Relaxed structures from a DFT study of H at the Σ5 (210)[001] symmetric tilt grain boundary in fcc Cu

They can include metastable forms and reference structures, such as a clean host or a free molecule. Learned potentials proposed many of the starting structures, and made any amorphous part.

A periodic cell (Cu180H), relaxed in r2SCAN with the first 30 atoms held:
181
Lattice="10.727 0 0 3.5757 7.9954 0 0 0 24.6857" pbc="T T T"
Cu 2.682 3.903 0
Cu 6.257 3.903 0
Cu 9.833 3.903 0
Cu 4.47 7.901 0
Cu 8.045 7.901 0
Cu 11.621 7.901 0
Cu 4.47 2.358 1.133
Cu 8.045 2.358 1.133
Cu 11.621 2.358 1.133
Cu 6.257 6.355 1.133
Cu 9.833 6.355 1.133
Cu 13.409 6.355 1.133
Cu 2.682 0.771 1.672
Cu 6.257 0.771 1.672
Cu 9.833 0.771 1.672
Cu 4.47 4.769 1.672
Cu 8.045 4.769 1.672
Cu 11.621 4.769 1.672
Cu 2.682 0.771 23.013
Cu 6.257 0.771 23.013
Cu 9.833 0.771 23.013
Cu 4.47 4.769 23.013
Cu 8.045 4.769 23.013
Cu 11.621 4.769 23.013
Cu 4.47 2.358 23.553
Cu 8.045 2.358 23.553
Cu 11.621 2.358 23.553
Cu 6.257 6.355 23.553
Cu 9.833 6.355 23.553
Cu 13.409 6.355 23.553
Cu 2.682 3.204 2.561
Cu 6.258 3.204 2.561
Cu 9.833 3.204 2.561
Cu 4.47 7.202 2.56
Cu 8.045 7.202 2.56
Cu 11.621 7.202 2.56
Cu 0.893 1.565 3.402
Cu 4.469 1.565 3.401
Cu 8.045 1.565 3.401
Cu 2.681 5.563 3.401
Cu 6.257 5.563 3.401
Cu 9.832 5.563 3.403
Cu 4.47 3.982 4.154
Cu 8.044 3.981 4.154
Cu 11.62 3.981 4.154
Cu 6.257 7.98 4.155
Cu 9.832 7.979 4.153
Cu 13.408 7.979 4.154
Cu 2.681 2.383 4.964
Cu 6.258 2.382 4.965
Cu 9.831 2.381 4.965
Cu 4.469 6.381 4.964
Cu 8.044 6.38 4.964
Cu 11.62 6.38 4.965
Cu 0.892 0.778 5.779
Cu 4.471 0.778 5.779
Cu 8.043 0.775 5.778
Cu 2.681 4.776 5.776
Cu 6.258 4.775 5.778
Cu 9.83 4.773 5.78
Cu 4.47 3.178 6.553
Cu 8.045 3.176 6.556
Cu 11.618 3.177 6.553
Cu 6.256 7.175 6.554
Cu 9.829 7.174 6.552
Cu 13.407 7.176 6.555
Cu 2.682 1.573 7.365
Cu 6.26 1.572 7.37
Cu 9.828 1.57 7.368
Cu 4.47 5.571 7.365
Cu 8.044 5.568 7.369
Cu 11.618 5.57 7.365
Cu 2.681 3.972 8.17
Cu 6.258 3.97 8.177
Cu 9.83 3.969 8.184
Cu 4.47 7.969 8.178
Cu 8.041 7.969 8.176
Cu 11.614 7.965 8.179
Cu 4.473 2.388 8.93
Cu 8.044 2.388 8.941
Cu 11.618 2.39 8.928
Cu 6.26 6.384 8.932
Cu 9.827 6.386 8.931
Cu 13.408 6.385 8.93
Cu 6.246 0.746 9.775
Cu 9.824 0.745 9.768
Cu 2.677 0.753 9.77
Cu 8.04 4.746 9.782
Cu 4.473 4.757 9.766
Cu 11.619 4.759 9.764
Cu 2.696 3.194 10.627
Cu 6.248 3.182 10.662
Cu 9.825 3.193 10.665
Cu 4.468 7.185 10.655
Cu 8.033 7.184 10.658
Cu 11.617 7.18 10.66
Cu 0.904 1.584 11.199
Cu 4.457 1.597 11.208
Cu 8.029 1.587 11.207
Cu 2.686 5.595 11.206
Cu 6.246 5.593 11.208
Cu 9.823 5.612 11.207
Cu 2.682 0.035 12.342
Cu 6.243 0.05 12.341
Cu 9.813 0.006 12.342
H 10.785 2.634 12.335
Cu 4.457 4.042 12.342
Cu 8.014 4.057 12.341
Cu 11.663 4.12 12.343
Cu 0.903 1.593 13.487
Cu 4.458 1.603 13.476
Cu 8.026 1.591 13.477
Cu 2.686 5.601 13.479
Cu 6.246 5.6 13.476
Cu 9.82 5.615 13.477
Cu 6.247 3.188 14.021
Cu 9.821 3.197 14.02
Cu 4.467 7.191 14.029
Cu 8.033 7.19 14.026
Cu 11.615 7.184 14.023
Cu 2.696 3.2 14.056
Cu 2.678 0.759 14.915
Cu 6.245 0.751 14.91
Cu 9.823 0.751 14.915
Cu 4.473 4.762 14.918
Cu 8.039 4.752 14.904
Cu 11.618 4.764 14.918
Cu 8.042 2.393 15.744
Cu 4.472 2.395 15.753
Cu 11.618 2.397 15.757
Cu 6.258 6.391 15.752
Cu 9.826 6.391 15.753
Cu 13.407 6.392 15.754
Cu 2.681 3.976 16.513
Cu 6.257 3.974 16.506
Cu 9.829 3.973 16.5
Cu 4.469 7.974 16.506
Cu 8.04 7.973 16.508
Cu 11.614 7.969 16.504
Cu 2.682 1.578 17.319
Cu 6.258 1.575 17.315
Cu 9.828 1.574 17.316
Cu 4.469 5.576 17.319
Cu 8.043 5.573 17.316
Cu 11.617 5.574 17.319
Cu 4.47 3.182 18.133
Cu 8.043 3.18 18.129
Cu 11.617 3.181 18.133
Cu 6.256 7.179 18.131
Cu 9.828 7.178 18.132
Cu 13.407 7.18 18.13
Cu 0.892 0.78 18.904
Cu 4.471 0.78 18.906
Cu 8.043 0.777 18.906
Cu 2.681 4.778 18.908
Cu 6.257 4.777 18.906
Cu 9.83 4.775 18.904
Cu 2.681 2.385 19.721
Cu 6.257 2.384 19.721
Cu 9.831 2.384 19.72
Cu 4.469 6.383 19.721
Cu 8.043 6.382 19.721
Cu 11.619 6.382 19.72
Cu 4.47 3.983 20.532
Cu 8.044 3.983 20.531
Cu 11.62 3.984 20.532
Cu 6.257 7.982 20.53
Cu 9.832 7.98 20.533
Cu 13.408 7.98 20.531
Cu 0.894 1.566 21.283
Cu 4.469 1.566 21.284
Cu 8.045 1.565 21.284
Cu 2.682 5.563 21.285
Cu 6.257 5.564 21.284
Cu 9.832 5.563 21.282
Cu 2.682 3.205 22.125
Cu 6.257 3.204 22.125
Cu 9.833 3.205 22.125
Cu 4.47 7.203 22.125
Cu 8.045 7.202 22.125
Cu 11.621 7.202 22.125

A periodic cell (Cu180H), relaxed in r2SCAN with the first 30 atoms held:
181
Lattice="10.727 0 0 3.5757 7.9954 0 0 0 24.6857" pbc="T T T"
Cu 2.682 3.903 0
Cu 6.257 3.903 0
Cu 9.833 3.903 0
Cu 4.47 7.901 0
Cu 8.045 7.901 0
Cu 11.621 7.901 0
Cu 4.47 2.358 1.133
Cu 8.045 2.358 1.133
Cu 11.621 2.358 1.133
Cu 6.257 6.355 1.133
Cu 9.833 6.355 1.133
Cu 13.409 6.355 1.133
Cu 2.682 0.771 1.672
Cu 6.257 0.771 1.672
Cu 9.833 0.771 1.672
Cu 4.47 4.769 1.672
Cu 8.045 4.769 1.672
Cu 11.621 4.769 1.672
Cu 2.682 0.771 23.013
Cu 6.257 0.771 23.013
Cu 9.833 0.771 23.013
Cu 4.47 4.769 23.013
Cu 8.045 4.769 23.013
Cu 11.621 4.769 23.013
Cu 4.47 2.358 23.553
Cu 8.045 2.358 23.553
Cu 11.621 2.358 23.553
Cu 6.257 6.355 23.553
Cu 9.833 6.355 23.553
Cu 13.409 6.355 23.553
Cu 2.682 3.204 2.561
Cu 6.258 3.204 2.561
Cu 9.833 3.204 2.56
Cu 4.47 7.203 2.56
Cu 8.045 7.202 2.559
Cu 11.621 7.203 2.56
Cu 0.893 1.566 3.401
Cu 4.469 1.566 3.402
Cu 8.045 1.565 3.402
Cu 2.681 5.563 3.4
Cu 6.257 5.563 3.401
Cu 9.832 5.563 3.402
Cu 4.469 3.981 4.153
Cu 8.044 3.981 4.155
Cu 11.62 3.981 4.154
Cu 6.257 7.979 4.153
Cu 9.832 7.979 4.155
Cu 13.408 7.98 4.154
Cu 2.68 2.382 4.964
Cu 6.258 2.382 4.965
Cu 9.832 2.383 4.965
Cu 4.468 6.381 4.962
Cu 8.044 6.381 4.962
Cu 11.621 6.381 4.962
Cu 0.893 0.778 5.779
Cu 4.468 0.777 5.78
Cu 8.044 0.777 5.78
Cu 2.682 4.775 5.775
Cu 6.255 4.775 5.775
Cu 9.832 4.774 5.779
Cu 4.468 3.174 6.551
Cu 8.044 3.176 6.556
Cu 11.62 3.177 6.556
Cu 6.254 7.175 6.552
Cu 9.833 7.174 6.554
Cu 13.409 7.176 6.553
Cu 2.68 1.572 7.37
Cu 6.255 1.57 7.371
Cu 9.831 1.572 7.37
Cu 4.467 5.571 7.364
Cu 8.04 5.571 7.361
Cu 11.623 5.572 7.362
Cu 2.686 3.971 8.171
Cu 6.249 3.97 8.171
Cu 9.832 3.973 8.179
Cu 4.468 7.972 8.178
Cu 8.041 7.966 8.175
Cu 11.62 7.969 8.18
Cu 4.467 2.386 8.936
Cu 8.04 2.388 8.937
Cu 11.622 2.389 8.937
Cu 6.25 6.387 8.931
Cu 9.83 6.383 8.93
Cu 13.412 6.39 8.932
Cu 2.683 0.747 9.772
Cu 6.249 0.744 9.773
Cu 9.831 0.75 9.78
Cu 4.467 4.749 9.77
Cu 8.028 4.752 9.754
Cu 11.632 4.755 9.754
Cu 9.831 3.174 10.63
Cu 2.683 3.185 10.653
Cu 6.25 3.181 10.655
Cu 4.469 7.179 10.662
Cu 8.038 7.18 10.659
Cu 11.622 7.179 10.661
Cu 0.903 1.587 11.207
Cu 4.465 1.593 11.208
Cu 8.031 1.586 11.207
Cu 2.681 5.595 11.207
Cu 6.253 5.591 11.206
Cu 9.83 5.604 11.193
Cu 2.681 0.044 12.342
Cu 6.25 0.038 12.342
Cu 9.833 0.059 12.342
Cu 4.466 4.043 12.342
Cu 7.985 4.025 12.341
Cu 11.677 4.028 12.343
H 9.831 4.201 12.344
Cu 0.904 1.593 13.478
Cu 4.466 1.598 13.476
Cu 8.033 1.591 13.478
Cu 2.682 5.6 13.477
Cu 6.254 5.596 13.477
Cu 9.831 5.611 13.49
Cu 2.684 3.19 14.029
Cu 6.25 3.186 14.028
Cu 4.469 7.184 14.021
Cu 8.037 7.184 14.024
Cu 11.622 7.184 14.023
Cu 9.831 3.179 14.055
Cu 6.25 0.749 14.911
Cu 2.683 0.751 14.913
Cu 9.832 0.755 14.905
Cu 4.468 4.754 14.914
Cu 8.028 4.757 14.93
Cu 11.633 4.76 14.93
Cu 4.467 2.392 15.748
Cu 8.039 2.393 15.747
Cu 11.622 2.396 15.748
Cu 6.25 6.392 15.753
Cu 9.83 6.389 15.753
Cu 13.412 6.395 15.752
Cu 2.686 3.975 16.513
Cu 6.249 3.973 16.513
Cu 9.831 3.977 16.505
Cu 4.468 7.976 16.505
Cu 8.041 7.969 16.509
Cu 11.621 7.973 16.503
Cu 2.681 1.576 17.315
Cu 6.255 1.573 17.313
Cu 9.832 1.577 17.314
Cu 4.468 5.575 17.321
Cu 8.04 5.575 17.323
Cu 11.623 5.576 17.323
Cu 4.468 3.178 18.134
Cu 8.043 3.18 18.129
Cu 11.62 3.182 18.129
Cu 6.254 7.179 18.133
Cu 9.833 7.177 18.13
Cu 13.408 7.18 18.131
Cu 0.893 0.78 18.905
Cu 4.468 0.779 18.905
Cu 8.044 0.779 18.904
Cu 2.682 4.777 18.909
Cu 6.255 4.776 18.909
Cu 9.832 4.776 18.905
Cu 2.68 2.384 19.721
Cu 6.258 2.382 19.719
Cu 9.832 2.384 19.719
Cu 4.468 6.383 19.723
Cu 8.044 6.382 19.723
Cu 11.621 6.382 19.723
Cu 4.469 3.982 20.533
Cu 8.045 3.983 20.531
Cu 11.62 3.983 20.531
Cu 6.257 7.981 20.532
Cu 9.833 7.98 20.531
Cu 13.409 7.981 20.531
Cu 0.893 1.565 21.284
Cu 4.47 1.565 21.283
Cu 8.046 1.565 21.284
Cu 2.682 5.563 21.285
Cu 6.257 5.563 21.285
Cu 9.833 5.563 21.283
Cu 2.682 3.204 22.125
Cu 6.258 3.204 22.124
Cu 9.833 3.205 22.125
Cu 4.469 7.203 22.126
Cu 8.045 7.202 22.126
Cu 11.621 7.202 22.126

A periodic cell (Cu180H), relaxed in r2SCAN with the first 30 atoms held:
181
Lattice="10.727 0 0 3.5757 7.9954 0 0 0 24.6857" pbc="T T T"
Cu 2.682 3.903 0
Cu 6.257 3.903 0
Cu 9.833 3.903 0
Cu 4.47 7.901 0
Cu 8.045 7.901 0
Cu 11.621 7.901 0
Cu 4.47 2.358 1.133
Cu 8.045 2.358 1.133
Cu 11.621 2.358 1.133
Cu 6.257 6.355 1.133
Cu 9.833 6.355 1.133
Cu 13.409 6.355 1.133
Cu 2.682 0.771 1.672
Cu 6.257 0.771 1.672
Cu 9.833 0.771 1.672
Cu 4.47 4.769 1.672
Cu 8.045 4.769 1.672
Cu 11.621 4.769 1.672
Cu 2.682 0.771 23.013
Cu 6.257 0.771 23.013
Cu 9.833 0.771 23.013
Cu 4.47 4.769 23.013
Cu 8.045 4.769 23.013
Cu 11.621 4.769 23.013
Cu 4.47 2.358 23.553
Cu 8.045 2.358 23.553
Cu 11.621 2.358 23.553
Cu 6.257 6.355 23.553
Cu 9.833 6.355 23.553
Cu 13.409 6.355 23.553
Cu 2.682 3.203 2.561
Cu 6.257 3.203 2.559
Cu 9.833 3.203 2.56
Cu 4.47 7.2 2.561
Cu 8.045 7.201 2.561
Cu 11.621 7.2 2.561
Cu 0.893 1.563 3.401
Cu 4.469 1.563 3.401
Cu 8.045 1.563 3.4
Cu 2.682 5.561 3.403
Cu 6.257 5.561 3.401
Cu 9.832 5.561 3.401
Cu 4.47 3.979 4.153
Cu 8.044 3.979 4.152
Cu 11.62 3.978 4.152
Cu 6.256 7.976 4.155
Cu 9.832 7.975 4.153
Cu 13.408 7.975 4.154
Cu 2.681 2.378 4.965
Cu 6.257 2.379 4.962
Cu 9.831 2.379 4.962
Cu 4.469 6.377 4.967
Cu 8.044 6.377 4.965
Cu 11.62 6.376 4.966
Cu 0.892 0.771 5.779
Cu 4.469 0.772 5.779
Cu 8.044 0.77 5.775
Cu 2.681 4.768 5.778
Cu 6.257 4.771 5.778
Cu 9.83 4.77 5.776
Cu 4.471 3.172 6.55
Cu 11.618 3.171 6.549
Cu 8.043 3.172 6.551
Cu 6.255 7.169 6.556
Cu 9.832 7.17 6.555
Cu 13.407 7.168 6.556
Cu 2.68 1.566 7.369
Cu 6.261 1.567 7.363
Cu 9.826 1.565 7.363
Cu 4.467 5.561 7.37
Cu 8.045 5.566 7.368
Cu 11.618 5.561 7.365
Cu 2.679 3.959 8.176
Cu 6.261 3.97 8.178
Cu 9.826 3.967 8.173
Cu 4.463 7.96 8.182
Cu 8.048 7.962 8.181
Cu 11.619 7.96 8.179
Cu 4.484 2.386 8.92
Cu 8.044 2.381 8.932
Cu 11.601 2.383 8.92
Cu 6.256 6.379 8.936
Cu 9.836 6.376 8.934
Cu 13.4 6.373 8.932
Cu 2.68 0.733 9.753
Cu 6.259 0.748 9.771
Cu 9.826 0.741 9.773
Cu 4.468 4.737 9.777
Cu 8.047 4.737 9.777
Cu 11.614 4.737 9.771
Cu 2.679 3.201 10.651
Cu 6.258 3.184 10.667
Cu 9.83 3.177 10.663
Cu 4.449 7.156 10.655
Cu 8.064 7.16 10.653
Cu 11.616 7.178 10.665
Cu 0.869 1.586 11.208
Cu 4.49 1.592 11.209
Cu 8.042 1.593 11.208
Cu 2.666 5.583 11.21
Cu 6.26 5.594 11.206
Cu 9.838 5.582 11.21
H 2.68 1.537 11.351
Cu 9.832 0.046 12.34
Cu 6.252 0.052 12.342
Cu 8.045 4.05 12.342
Cu 2.681 0 12.367
Cu 4.476 4.063 12.352
Cu 11.608 4.054 12.355
Cu 0.871 1.61 13.491
Cu 4.489 1.615 13.491
Cu 8.044 1.608 13.476
Cu 2.679 5.599 13.476
Cu 6.261 5.617 13.475
Cu 9.827 5.611 13.477
Cu 2.679 3.198 14.043
Cu 6.263 3.205 14.023
Cu 9.824 3.201 14.027
Cu 4.461 7.194 14.022
Cu 8.049 7.202 14.029
Cu 11.62 7.192 14.015
Cu 2.679 0.766 14.91
Cu 6.266 0.763 14.916
Cu 9.822 0.76 14.916
Cu 4.472 4.762 14.908
Cu 8.043 4.765 14.911
Cu 11.615 4.761 14.911
Cu 9.832 6.399 15.749
Cu 13.406 6.397 15.747
Cu 4.47 2.402 15.755
Cu 8.044 2.402 15.751
Cu 11.616 2.402 15.755
Cu 6.255 6.4 15.751
Cu 2.68 3.982 16.509
Cu 6.257 3.982 16.505
Cu 9.829 3.982 16.507
Cu 4.466 7.978 16.505
Cu 8.045 7.98 16.506
Cu 11.619 7.976 16.509
Cu 2.68 1.581 17.316
Cu 6.258 1.582 17.317
Cu 9.831 1.581 17.317
Cu 4.468 5.579 17.314
Cu 8.045 5.581 17.315
Cu 11.619 5.579 17.314
Cu 4.469 3.187 18.132
Cu 8.044 3.186 18.131
Cu 11.619 3.186 18.132
Cu 6.256 7.184 18.129
Cu 9.832 7.182 18.132
Cu 13.408 7.182 18.131
Cu 0.892 0.783 18.905
Cu 4.469 0.784 18.905
Cu 8.044 0.783 18.906
Cu 2.681 4.781 18.906
Cu 6.257 4.782 18.905
Cu 9.832 4.781 18.906
Cu 2.681 2.388 19.72
Cu 6.257 2.387 19.721
Cu 9.832 2.387 19.721
Cu 4.469 6.385 19.719
Cu 8.044 6.386 19.72
Cu 11.62 6.384 19.721
Cu 4.469 3.985 20.531
Cu 8.045 3.986 20.531
Cu 11.62 3.985 20.531
Cu 6.257 7.983 20.53
Cu 9.833 7.983 20.532
Cu 13.408 7.982 20.531
Cu 0.894 1.567 21.283
Cu 4.469 1.567 21.284
Cu 8.045 1.567 21.284
Cu 2.682 5.565 21.284
Cu 6.258 5.565 21.284
Cu 9.833 5.565 21.284
Cu 2.682 3.205 22.125
Cu 6.257 3.206 22.124
Cu 9.833 3.206 22.126
Cu 4.47 7.204 22.124
Cu 8.045 7.203 22.125
Cu 11.621 7.203 22.125

A periodic cell (Cu180H), relaxed in r2SCAN with the first 30 atoms held:
181
Lattice="10.727 0 0 3.5757 7.9954 0 0 0 24.6857" pbc="T T T"
Cu 2.682 3.903 0
Cu 6.257 3.903 0
Cu 9.833 3.903 0
Cu 4.47 7.901 0
Cu 8.045 7.901 0
Cu 11.621 7.901 0
Cu 4.47 2.358 1.133
Cu 8.045 2.358 1.133
Cu 11.621 2.358 1.133
Cu 6.257 6.355 1.133
Cu 9.833 6.355 1.133
Cu 13.409 6.355 1.133
Cu 2.682 0.771 1.672
Cu 6.257 0.771 1.672
Cu 9.833 0.771 1.672
Cu 4.47 4.769 1.672
Cu 8.045 4.769 1.672
Cu 11.621 4.769 1.672
Cu 2.682 0.771 23.013
Cu 6.257 0.771 23.013
Cu 9.833 0.771 23.013
Cu 4.47 4.769 23.013
Cu 8.045 4.769 23.013
Cu 11.621 4.769 23.013
Cu 4.47 2.358 23.553
Cu 8.045 2.358 23.553
Cu 11.621 2.358 23.553
Cu 6.257 6.355 23.553
Cu 9.833 6.355 23.553
Cu 13.409 6.355 23.553
Cu 2.683 3.205 2.559
Cu 6.258 3.205 2.56
Cu 9.833 3.205 2.56
Cu 4.47 7.203 2.561
Cu 8.045 7.202 2.561
Cu 11.621 7.202 2.561
Cu 0.893 1.566 3.402
Cu 4.469 1.566 3.401
Cu 8.044 1.566 3.401
Cu 2.68 5.564 3.401
Cu 6.257 5.564 3.401
Cu 9.833 5.564 3.402
Cu 4.469 3.983 4.153
Cu 8.044 3.983 4.154
Cu 11.62 3.982 4.153
Cu 6.257 7.979 4.154
Cu 9.833 7.98 4.153
Cu 13.407 7.98 4.155
Cu 2.681 2.384 4.962
Cu 6.256 2.384 4.963
Cu 9.832 2.384 4.963
Cu 4.468 6.382 4.964
Cu 8.044 6.381 4.964
Cu 11.62 6.381 4.967
Cu 0.893 0.779 5.779
Cu 4.47 0.779 5.776
Cu 8.043 0.778 5.777
Cu 2.681 4.777 5.777
Cu 6.256 4.777 5.778
Cu 9.832 4.775 5.778
Cu 4.469 3.18 6.552
Cu 8.043 3.179 6.553
Cu 11.621 3.179 6.553
Cu 6.257 7.177 6.553
Cu 9.83 7.175 6.553
Cu 13.406 7.177 6.556
Cu 2.684 1.576 7.363
Cu 6.255 1.574 7.365
Cu 9.829 1.575 7.363
Cu 4.469 5.574 7.368
Cu 8.046 5.569 7.368
Cu 11.618 5.569 7.371
Cu 2.683 3.975 8.175
Cu 6.255 3.973 8.175
Cu 9.831 3.97 8.178
Cu 4.471 7.972 8.176
Cu 8.043 7.97 8.174
Cu 11.611 7.967 8.176
Cu 4.471 2.391 8.931
Cu 8.038 2.389 8.932
Cu 11.623 2.392 8.927
Cu 6.262 6.388 8.931
Cu 9.831 6.386 8.936
Cu 13.404 6.387 8.932
Cu 9.821 0.75 9.751
Cu 2.683 0.76 9.769
Cu 6.245 0.75 9.771
Cu 8.037 4.748 9.775
Cu 11.62 4.75 9.779
Cu 4.47 4.753 9.77
Cu 9.822 3.194 10.641
Cu 4.478 7.182 10.635
Cu 2.689 3.202 10.656
Cu 6.246 3.191 10.659
Cu 8.043 7.184 10.656
Cu 11.615 7.185 10.667
Cu 0.914 1.603 11.194
Cu 4.46 1.6 11.208
Cu 8.016 1.598 11.203
Cu 2.689 5.615 11.209
Cu 6.253 5.6 11.208
Cu 9.823 5.594 11.209
Cu 2.694 0.029 12.342
Cu 6.247 0.045 12.341
Cu 9.829 0.037 12.342
H 10.429 1.732 12.35
Cu 8.029 4.048 12.341
Cu 4.469 4.052 12.342
Cu 11.637 4.108 12.342
Cu 0.918 1.602 13.495
Cu 4.461 1.603 13.477
Cu 8.014 1.599 13.481
Cu 2.691 5.618 13.477
Cu 6.255 5.602 13.477
Cu 9.822 5.595 13.476
Cu 2.689 3.204 14.028
Cu 6.246 3.192 14.024
Cu 9.821 3.194 14.039
Cu 8.044 7.186 14.027
Cu 11.613 7.186 14.016
Cu 4.479 7.182 14.051
Cu 2.685 0.761 14.917
Cu 6.244 0.751 14.915
Cu 9.82 0.75 14.933
Cu 8.038 4.749 14.91
Cu 4.47 4.754 14.915
Cu 11.621 4.751 14.904
Cu 9.83 6.387 15.749
Cu 4.471 2.393 15.754
Cu 8.038 2.39 15.752
Cu 11.624 2.394 15.758
Cu 6.263 6.39 15.754
Cu 13.403 6.389 15.753
Cu 2.683 3.976 16.509
Cu 6.255 3.974 16.509
Cu 9.831 3.971 16.506
Cu 4.471 7.973 16.508
Cu 8.043 7.97 16.511
Cu 11.61 7.967 16.508
Cu 2.684 1.577 17.323
Cu 6.255 1.575 17.32
Cu 9.83 1.575 17.321
Cu 4.469 5.576 17.316
Cu 8.046 5.57 17.317
Cu 11.618 5.569 17.314
Cu 4.469 3.181 18.133
Cu 8.043 3.179 18.133
Cu 11.621 3.18 18.133
Cu 6.257 7.178 18.132
Cu 9.829 7.175 18.133
Cu 13.406 7.178 18.129
Cu 0.893 0.779 18.906
Cu 4.47 0.778 18.91
Cu 8.043 0.777 18.907
Cu 2.681 4.776 18.907
Cu 6.257 4.777 18.906
Cu 9.833 4.774 18.906
Cu 2.682 2.384 19.723
Cu 6.256 2.384 19.722
Cu 9.832 2.383 19.722
Cu 4.468 6.381 19.72
Cu 8.044 6.38 19.721
Cu 11.62 6.38 19.718
Cu 4.469 3.983 20.532
Cu 8.045 3.983 20.532
Cu 11.621 3.982 20.532
Cu 6.257 7.98 20.532
Cu 9.833 7.979 20.533
Cu 13.408 7.98 20.531
Cu 0.894 1.565 21.284
Cu 4.469 1.565 21.285
Cu 8.046 1.565 21.284
Cu 2.682 5.563 21.284
Cu 6.257 5.563 21.284
Cu 9.833 5.562 21.284
Cu 2.682 3.205 22.126
Cu 6.258 3.204 22.125
Cu 9.833 3.204 22.125
Cu 4.469 7.202 22.125
Cu 8.045 7.201 22.125
Cu 11.621 7.201 22.124
